Relaxed structures: Fm-3m Rh(100) on I41/amd TiO2(112)

4 cells of Rh(100) on 1 of TiO2(112), with [01-1] along [1-10]; the film is strained by +1.7% and −0.2% in the plane and −0.5% along its normal. The learned potential PET-MAD placed the film on the substrate, for up to three pairs of terminations. DFT then relaxed up to 6 Å on each side of the interface, with the rest of the substrate held and the rest of the film rigid, and the same atoms of each slab alone.

The interface (O32Rh28Ti16), relaxed in r2SCAN+rVV10:
76
Lattice="5.3533 0 0 0 5.4594 0 0 0 44.8" pbc="T T F"
O 5.276 2.22 7.083
O 4.09 4.95 7.085
Ti 4.228 1.005 8.07
Ti 5.136 3.733 8.07
O 0.067 0.151 9.064
O 3.947 2.88 9.065
O 2.679 0.786 9.325
O 1.334 3.515 9.327
Ti 1.419 5.182 10.349
Ti 2.595 2.453 10.352
O 1.326 1.464 11.318
O 2.688 4.193 11.319
O 3.99 2.121 11.703
O 0.023 4.851 11.701
Ti 0 1.102 12.664
Ti 4.015 3.832 12.664
O 4.015 0.102 13.637
O 0 2.831 13.637
O 1.338 0.79 14.024
O 2.677 3.52 14.024
Ti 1.338 2.519 14.997
Ti 2.677 5.249 14.997
O 2.677 1.519 15.97
O 1.338 4.249 15.97
O 0 2.208 16.357
O 4.015 4.937 16.357
Ti 4.015 1.207 17.33
Ti 0 3.937 17.33
O 0 0.207 18.302
O 4.015 2.937 18.302
O 2.677 0.895 18.69
O 1.338 3.625 18.69
Ti 2.677 2.625 19.662
Ti 1.338 5.354 19.662
O 1.325 1.616 20.631
O 2.69 4.346 20.632
O 3.996 2.281 21.022
O 0.019 5.011 21.023
Ti 5.31 1.317 21.982
Ti 4.058 4.047 21.982
O 4.052 0.256 22.98
O 5.315 2.986 22.98
O 1.328 1.018 23.342
O 2.686 3.748 23.342
Ti 2.573 0.03 24.266
Ti 1.441 2.76 24.266
O 3.174 1.697 25.005
O 0.84 4.426 25.005
Rh 4.678 1.716 26.52
Rh 4.688 4.446 26.521
Rh 1.913 1.695 26.583
Rh 2.101 4.425 26.583
Rh 0.652 0.343 28.421
Rh 3.368 0.298 28.425
Rh 0.645 3.028 28.425
Rh 3.361 3.073 28.421
Rh 2.004 1.685 30.276
Rh 4.682 1.682 30.306
Rh 2.009 4.415 30.276
Rh 4.684 4.411 30.306
Rh 0.668 0.322 32.17
Rh 3.345 0.322 32.17
Rh 0.668 3.051 32.17
Rh 3.345 3.051 32.17
Rh 2.007 1.686 34.052
Rh 4.683 1.686 34.052
Rh 2.007 4.416 34.052
Rh 4.683 4.416 34.052
Rh 0.669 0.32 35.935
Rh 3.346 0.32 35.935
Rh 0.669 3.049 35.935
Rh 3.346 3.049 35.935
Rh 2.011 1.683 37.724
Rh 4.688 1.683 37.724
Rh 2.011 4.413 37.724
Rh 4.688 4.413 37.724

The strained slab of Fm-3m Rh(100) alone (Rh28), relaxed in r2SCAN+rVV10:
28
Lattice="5.3533 0 0 0 5.4594 0 0 0 25.6" pbc="T T F"
Rh 2.008 1.661 7.247
Rh 4.684 1.661 7.247
Rh 2.008 4.39 7.247
Rh 4.684 4.39 7.247
Rh 0.666 0.297 9.036
Rh 3.343 0.297 9.036
Rh 0.666 3.027 9.036
Rh 3.343 3.027 9.036
Rh 2.003 1.663 10.918
Rh 4.68 1.663 10.918
Rh 2.003 4.393 10.918
Rh 4.68 4.393 10.918
Rh 0.665 0.299 12.799
Rh 3.341 0.299 12.799
Rh 0.665 3.029 12.799
Rh 3.341 3.029 12.799
Rh 2.004 1.664 14.682
Rh 4.68 1.664 14.682
Rh 2.004 4.394 14.682
Rh 4.68 4.394 14.682
Rh 0.666 0.297 16.564
Rh 3.343 0.297 16.564
Rh 0.666 3.027 16.564
Rh 3.343 3.027 16.564
Rh 2.008 1.661 18.353
Rh 4.685 1.661 18.353
Rh 2.008 4.39 18.353
Rh 4.685 4.39 18.353
